Relaxed crystal structures

Ba2AgP (R-3m), relaxed in r2SCAN:
{"group": "R-3m", "cell": {"a": 4.713, "c": 24.164}, "sites": [["Ba", "6c", 0, 0, 0.2638], ["Ag", "3b", 0, 0, 0.5], ["P", "3a", 0, 0, 0]]}

Ag3Sn5P6 (I-43m), relaxed in r2SCAN:
{"group": "I-43m", "cell": {"a": 10.925}, "sites": [["Ag", "12e", 0.1871, 0, 0], ["Sn", "12d", 0.25, 0.5, 0], ["Sn", "8c", 0.2869, 0.2869, 0.2869], ["P", "24g", 0.1225, 0.1225, 0.3511]]}

Ag3Pb2Ge3P6 (I-43m), relaxed in r2SCAN:
{"group": "I-43m", "cell": {"a": 10.64}, "sites": [["Ag", "12e", 0.194, 0, 0], ["Ge", "12d", 0.25, 0.5, 0], ["Pb", "8c", 0.2953, 0.2953, 0.2953], ["P", "24g", 0.1235, 0.1235, 0.3681]]}

Ag3Ge5As4P2 (I-42m), relaxed in r2SCAN:
{"group": "I-42m", "cell": {"a": 10.659, "c": 10.499}, "sites": [["Ag", "4e", 0, 0, 0.199], ["Ag", "8f", 0.1858, 0, 0], ["Ge", "4d", 0, 0.5, 0.25], ["Ge", "8g", 0.2433, 0, 0.5], ["Ge", "8i", 0.2844, 0.2844, 0.297], ["P", "8i", 0.1265, 0.1265, 0.3616], ["As", "16j", 0.3572, 0.1293, 0.1276]]}

Ag3Sn5P6 (I-43m), relaxed in r2SCANh:
{"group": "I-43m", "cell": {"a": 10.915}, "sites": [["Ag", "12e", 0.1873, 0, 0], ["Sn", "12d", 0.25, 0.5, 0], ["Sn", "8c", 0.2863, 0.2863, 0.2863], ["P", "24g", 0.1227, 0.1227, 0.3519]]}

Ag3Sn5P6 (I-42m), relaxed in r2SCAN:
{"group": "I-42m", "cell": {"a": 11.042, "c": 10.823}, "sites": [["Ag", "4e", 0, 0, 0.1914], ["Ag", "8i", 0.128, 0.128, 0.0043], ["Sn", "4d", 0, 0.5, 0.25], ["Sn", "8g", 0.2475, 0, 0.5], ["Sn", "8i", 0.2823, 0.2823, 0.2824], ["P", "8i", 0.1207, 0.1207, 0.3498], ["P", "16j", 0.3515, 0.123, 0.1184]]}

Ag3Sn5P6 (R3m), relaxed in r2SCAN:
{"group": "R3m", "cell": {"a": 3.927, "c": 66.299}, "sites": [["Ag", "3a", 0, 0, 0], ["Ag", "3a", 0, 0, 0.1347], ["Ag", "3a", 0, 0, 0.4918], ["Sn", "3a", 0, 0, 0.377], ["Sn", "3a", 0, 0, 0.7594], ["Sn", "3a", 0, 0, 0.867], ["Sn", "3a", 0, 0, 0.2488], ["Sn", "3a", 0, 0, 0.6324], ["P", "3a", 0, 0, 0.6886], ["P", "3a", 0, 0, 0.0687], ["P", "3a", 0, 0, 0.4486], ["P", "3a", 0, 0, 0.1784], ["P", "3a", 0, 0, 0.5604], ["P", "3a", 0, 0, 0.9441]]}
